Relaxed crystal structures

CuNi2PtO5 (P-1), relaxed in r2SCAN+U:
{"group": "P-1", "cell": {"a": 5.243, "b": 7.801, "c": 5.208, "alpha": 81.58, "beta": 110.39, "gamma": 107.33}, "sites": [["Pt", "2i", 0.1119, 0.2056, 0.0107], ["Ni", "2i", 0.3029, 0.6116, -0.0101], ["Ni", "2i", 0.2143, 0.4089, 0.5051], ["Cu", "1d", 0.5, 0, 0], ["Cu", "1b", 0, 0, 0.5], ["O", "2i", 0.2207, -0.018, 0.2071], ["O", "2i", 0.4343, 0.407, 0.2371], ["O", "2i", 0.0056, 0.5823, 0.2288], ["O", "2i", 0.6513, 0.8003, 0.2193], ["O", "2i", 0.9058, 0.2075, 0.2699]]}

CuNi2PtO5 (P21/m), relaxed in r2SCAN+U:
{"group": "P2_1/m", "cell": {"a": 5.164, "b": 2.972, "c": 13.03, "beta": 107.79}, "sites": [["Pt", "2e", 0.8777, 0.25, 0.8933], ["Ni", "2e", 0.1054, 0.25, 0.7037], ["Ni", "2e", 0.2467, 0.25, 0.5038], ["Cu", "2e", 0.4121, 0.25, 0.3164], ["O", "2e", 0.7763, 0.75, 0.9775], ["O", "2e", 1.0112, 0.75, 0.8121], ["O", "2e", 0.1356, 0.75, 0.5984], ["O", "2e", 0.3315, 0.75, 0.4066], ["O", "2e", 0.4748, 0.75, 0.2291]]}

CuNi2PtO5 (Cmmm), relaxed in r2SCAN+U:
{"group": "Cmmm", "cell": {"a": 5.833, "b": 43.507, "c": 5.97}, "sites": [["Cu", "4k", 0, 0, 0.2506], ["Ni", "4l", 0, 0.5, 0.2514], ["O", "4g", 0.2342, 0, 0], ["O", "4h", 0.2339, 0, 0.5], ["Ni", "8p", 0.2608, 0.0499, 0], ["Ni", "8q", 0.2611, 0.0507, 0.5], ["O", "8n", 0, 0.0537, 0.2511], ["O", "8n", 0, 0.5454, 0.251], ["Pt", "8n", 0, 0.1004, 0.2489], ["O", "8p", 0.2344, 0.0975, 0], ["O", "8q", 0.2301, 0.0999, 0.5], ["Cu", "4i", 0, 0.6287, 0], ["Ni", "8q", 0.2511, 0.1495, 0.5], ["O", "8n", 0, 0.1463, 0.2685], ["O", "8n", 0, 0.6535, 0.267], ["Cu", "4i", 0, 0.1711, 0], ["Pt", "8n", 0, 0.6998, 0.2501], ["O", "8p", 0.2665, 0.2021, 0], ["O", "8q", 0.2664, 0.1975, 0.5], ["Cu", "4j", 0, 0.2292, 0.5], ["Ni", "4e", 0.25, 0.25, 0], ["O", "8n", 0, 0.254, 0.2334]]}

CuNi2PtO5 (C2/m), relaxed in r2SCAN+U:
{"group": "C2/m", "cell": {"a": 21.606, "b": 3.035, "c": 5.813, "beta": 97.7}, "sites": [["Pt", "4i", 0.5983, 0, 0.301], ["Cu", "4i", 0.0439, 0, 0.7746], ["Ni", "4i", 0.1996, 0, 0.0863], ["Ni", "4i", 0.1998, 0, 0.6136], ["O", "4i", 0.5071, 0, 0.2544], ["O", "4i", 0.1034, 0, 0.0735], ["O", "4i", 0.1036, 0, 0.5332], ["O", "4i", 0.6954, 0, 0.3533], ["O", "4i", 0.7067, 0, 0.8483]]}

CuNi2PtO5 (Cm), relaxed in r2SCAN+U:
{"group": "Cm", "cell": {"a": 10.447, "b": 5.907, "c": 25.011, "beta": 99.23}, "sites": [["Pt", "2a", 0, 0, 0], ["Pt", "2a", 0.4046, 0, 0.2011], ["Pt", "2a", 0.7971, 0, 0.3982], ["Pt", "2a", 0.1945, 0, 0.5951], ["Pt", "2a", 0.5942, 0, 0.7942], ["Pt", "2a", 0.2046, 0, 0.1008], ["Pt", "4b", 0.5465, 0.2502, 0.8971], ["Ni", "4b", 0.9565, 0.2477, 0.1023], ["Ni", "2a", 0.5994, 0, 0.2988], ["Ni", "4b", 0.3478, 0.2521, 0.297], ["Ni", "2a", -0.0042, 0, 0.4965], ["Ni", "4b", 0.7458, 0.2501, 0.4965], ["Ni", "2a", 0.3921, 0, 0.6957], ["Ni", "4b", 0.1431, 0.2496, 0.6948], ["Ni", "2a", 0.7969, 0, 0.8967], ["Ni", "4b", 0.0472, 0.2496, 0.3978], ["Ni", "4b", 0.444, 0.2499, 0.5951], ["Cu", "2a", 0.2994, 0, 0.3974], ["Cu", "2a", 0.6928, 0, 0.5956], ["Cu", "2a", 0.6876, 0, 0.0241], ["Cu", "2a", 0.3546, 0, 0.9846], ["Cu", "2a", 0.0806, 0, 0.2263], ["Cu", "2a", 0.7203, 0, 0.1825], ["Cu", "2a", 0.23, 0, 0.8077], ["Cu", "2a", 0.915, 0, 0.7633], ["O", "2a", 0.8718, 0, 0.0514], ["O", "4b", 0.098, 0.2276, 0.0514], ["O", "2a", 0.3551, 0, 0.0594], ["O", "2a", 0.1308, 0, 0.946], ["O", "4b", 0.9092, 0.233, 0.9462], ["O", "2a", 0.6474, 0, 0.9403], ["O", "2a", 0.267, 0, 0.2487], ["O", "4b", 0.4929, 0.2369, 0.2516], ["O", "2a", 0.7431, 0, 0.2583], ["O", "2a", 0.5391, 0, 0.1524], ["O", "4b", 0.3103, 0.2312, 0.1487], ["O", "2a", 0.0576, 0, 0.1437], ["O", "2a", 0.4632, 0, 0.8483], ["O", "4b", 0.6836, 0.2358, 0.8481], ["O", "2a", 0.9466, 0, 0.854], ["O", "2a", 0.7262, 0, 0.7449], ["O", "4b", 0.5046, 0.2322, 0.7432], ["O", "2a", 0.2439, 0, 0.7354], ["O", "2a", 0.6561, 0, 0.4446], ["O", "4b", 0.8901, 0.2471, 0.4444], ["O", "2a", 0.1367, 0, 0.4508], ["O", "2a", 0.9384, 0, 0.3528], ["O", "4b", 0.7043, 0.2489, 0.353], ["O", "2a", 0.4594, 0, 0.3464], ["O", "2a", 0.0524, 0, 0.6403], ["O", "4b", 0.2869, 0.2485, 0.6407], ["O", "2a", 0.5316, 0, 0.6468], ["O", "2a", 0.3354, 0, 0.5488], ["O", "4b", 0.1017, 0.2468, 0.5489], ["O", "2a", 0.8552, 0, 0.5424]]}

CuNiPtO4 (Imma), relaxed in r2SCAN+U:
{"group": "Imma", "cell": {"a": 5.822, "b": 6.013, "c": 8.702}, "sites": [["Pt", "4a", 0, 0, 0], ["Ni", "4d", 0.25, 0.25, 0.75], ["Cu", "4e", 0, 0.25, 0.3534], ["O", "8h", 0, 0.9819, 0.2308], ["O", "8i", 0.2327, 0.25, 0.9898]]}

CuNi2PtO5 (Cmmm), relaxed in r2SCAN+U:
{"group": "Cmmm", "cell": {"a": 5.857, "b": 42.681, "c": 6.048}, "sites": [["Ni", "4k", 0, 0, 0.2504], ["Ni", "4l", 0, 0.5, 0.2511], ["O", "4g", 0.2406, 0, 0], ["O", "4h", 0.2404, 0, 0.5], ["Ni", "8p", 0.2642, 0.0492, 0], ["Ni", "8q", 0.2644, 0.0497, 0.5], ["O", "8n", 0, 0.0512, 0.25], ["O", "8n", 0, 0.5466, 0.2506], ["Pt", "8n", 0, 0.0994, 0.2492], ["O", "8p", 0.2295, 0.0974, 0], ["O", "8q", 0.2259, 0.0988, 0.5], ["Cu", "4i", 0, 0.6273, 0], ["Ni", "8q", 0.2505, 0.1487, 0.5], ["O", "8n", 0, 0.1461, 0.2767], ["O", "8n", 0, 0.6516, 0.275], ["Cu", "4i", 0, 0.1704, 0], ["Pt", "8n", 0, 0.6982, 0.2492], ["O", "8p", 0.2729, 0.1961, 0], ["O", "8q", 0.2701, 0.1987, 0.5], ["Cu", "4j", 0, 0.2299, 0.5], ["Cu", "4e", 0.25, 0.25, 0], ["O", "8n", 0, 0.2543, 0.2182]]}

CuNiPtO4 (P4122), relaxed in r2SCAN+U:
{"group": "P4_122", "cell": {"a": 6.152, "c": 7.934}, "sites": [["Ni", "4a", 0, 0.2347, 0], ["Pt", "4b", 0.5, 0.2402, 0], ["Cu", "4c", 0.2525, 0.2525, 0.375], ["O", "8d", 0.9749, 0.7456, 0.2439], ["O", "8d", 0.5396, 0.2506, 0.2533]]}

CuNi2PtO5 (C2/m), relaxed in r2SCAN+U:
{"group": "C2/m", "cell": {"a": 5.827, "b": 43.509, "c": 5.974, "beta": 90.91}, "sites": [["Cu", "4i", -0.0001, 0, 0.2506], ["Ni", "4i", 0.5001, 0, 0.2514], ["O", "4i", 0.2343, 0, -0.0005], ["O", "4i", 0.234, 0, 0.4994], ["Ni", "8j", 0.2607, 0.0499, 0.0002], ["Ni", "8j", 0.261, 0.0506, 0.4996], ["O", "8j", 0.0001, 0.0537, 0.251], ["O", "8j", 0.5003, 0.0454, 0.2509], ["Pt", "8j", -0.0015, 0.1004, 0.2489], ["O", "8j", 0.2348, 0.0976, 0.0057], ["O", "8j", 0.2302, 0.0999, 0.502], ["Cu", "4g", 0, 0.6285, 0], ["Ni", "8j", 0.2511, 0.1495, 0.4998], ["O", "8j", 0.995, 0.1463, 0.2685], ["O", "8j", 0.495, 0.1535, 0.2671], ["Cu", "4g", 0, 0.1711, 0], ["Pt", "8j", 0.4997, 0.1998, 0.2501], ["O", "8j", 0.2663, 0.2021, 0.9955], ["O", "8j", 0.2663, 0.1976, 0.4963], ["Cu", "4h", 0, 0.2292, 0.5], ["Ni", "4e", 0.25, 0.25, 0], ["O", "8j", 0.0041, 0.254, 0.2333]]}

CuNi2PtO5 (C2/m), relaxed in r2SCAN+U:
{"group": "C2/m", "cell": {"a": 22.439, "b": 2.982, "c": 5.765, "beta": 96.19}, "sites": [["Pt", "4i", 0.5986, 0, 0.3024], ["Ni", "2a", 0, 0, 0], ["Ni", "2c", 0, 0, 0.5], ["Ni", "4i", 0.1977, 0, 0.0911], ["Cu", "4i", 0.1966, 0, 0.6155], ["O", "4i", 0.5088, 0, 0.2453], ["O", "4i", 0.1041, 0, 0.0704], ["O", "4i", 0.0912, 0, 0.5294], ["O", "4i", 0.6895, 0, 0.3657], ["O", "4i", 0.7113, 0, 0.8455]]}

CuNi2PtO5 (P2/m), relaxed in r2SCAN+U:
{"group": "P2/m", "cell": {"a": 22.541, "b": 2.985, "c": 5.77, "beta": 95.45}, "sites": [["Cu", "1a", 0, 0, 0], ["Ni", "1c", 0, 0, 0.5], ["O", "2n", -0.0003, 0.5, 0.2341], ["Ni", "2n", 0.0968, 0.5, 0.2952], ["Ni", "2n", 0.0997, 0.5, 0.7713], ["O", "2m", 0.1049, 0, 0.03], ["O", "2m", 0.088, 0, 0.5318], ["Pt", "2m", 0.1945, 0, 0.0825], ["O", "2n", 0.1876, 0.5, 0.3092], ["O", "2n", 0.1994, 0.5, 0.8487], ["Cu", "2n", 0.2977, 0.5, 0.3634], ["Ni", "2n", 0.2917, 0.5, 0.8615], ["O", "2m", 0.2848, 0, 0.1262], ["O", "2m", 0.3073, 0, 0.6009], ["Pt", "2m", 0.3966, 0, 0.6856], ["O", "2n", 0.4118, 0.5, 0.4652], ["O", "2n", 0.3806, 0.5, 0.903], ["Ni", "1h", 0.5, 0.5, 0.5], ["Cu", "1e", 0.5, 0.5, 0], ["O", "2m", 0.4863, 0, 0.7664]]}

CuNi2PtO5 (Imma), relaxed in r2SCAN+U:
{"group": "Imma", "cell": {"a": 5.832, "b": 5.971, "c": 43.499}, "sites": [["Cu", "4a", 0, 0, 0], ["Ni", "4b", 0, 0, 0.5], ["O", "8i", 0.234, 0.25, 1], ["Ni", "8i", 0.2605, 0.25, 0.0499], ["Ni", "8i", 0.2612, 0.75, 0.0507], ["O", "8h", 0, 0.9989, 0.0537], ["O", "8h", 0, 0.499, 0.5454], ["Pt", "8h", 0, 0.0011, 0.1003], ["O", "8i", 0.2344, 0.25, 0.0975], ["O", "8i", 0.2301, 0.75, 0.0999], ["Cu", "4e", 0, 0.75, 0.6287], ["Ni", "8i", 0.2511, 0.75, 0.1495], ["O", "8h", 0, 0.9815, 0.1463], ["O", "8h", 0, 0.4829, 0.6535], ["Cu", "4e", 0, 0.25, 0.1711], ["Pt", "8h", 0, 0.4999, 0.6998], ["O", "8i", 0.2665, 0.25, 0.2021], ["O", "8i", 0.2664, 0.75, 0.1975], ["Cu", "4e", 0, 0.75, 0.2291], ["Ni", "4c", 0.25, 0.25, 0.25], ["O", "8h", 0, 0.0169, 0.254]]}

CuNi2PtO5 (P2/m), relaxed in r2SCAN+U:
{"group": "P2/m", "cell": {"a": 5.926, "b": 6.102, "c": 10.761, "beta": 97.15}, "sites": [["Cu", "4o", 0.1938, 0.259, 0.2472], ["Ni", "1a", 0, 0, 0], ["Ni", "1b", 0, 0.5, 0], ["Ni", "2k", 0, 0.2388, 0.5], ["Ni", "2l", 0.5, 0.2385, 0.5], ["Ni", "2m", 0.2991, 0, 0.7068], ["Pt", "2j", 0.5, 0.2481, 0], ["Pt", "2n", 0.298, 0.5, 0.7053], ["O", "2m", 0.2501, 0, 0.5073], ["O", "2m", 0.339, 0, 0.9013], ["O", "2n", 0.2514, 0.5, 0.5177], ["O", "2n", 0.3325, 0.5, 0.8996], ["O", "4o", 0.0774, 0.2518, 0.6943], ["O", "4o", 0.2001, 0.2498, 0.075], ["O", "4o", 0.4905, 0.252, 0.311]]}
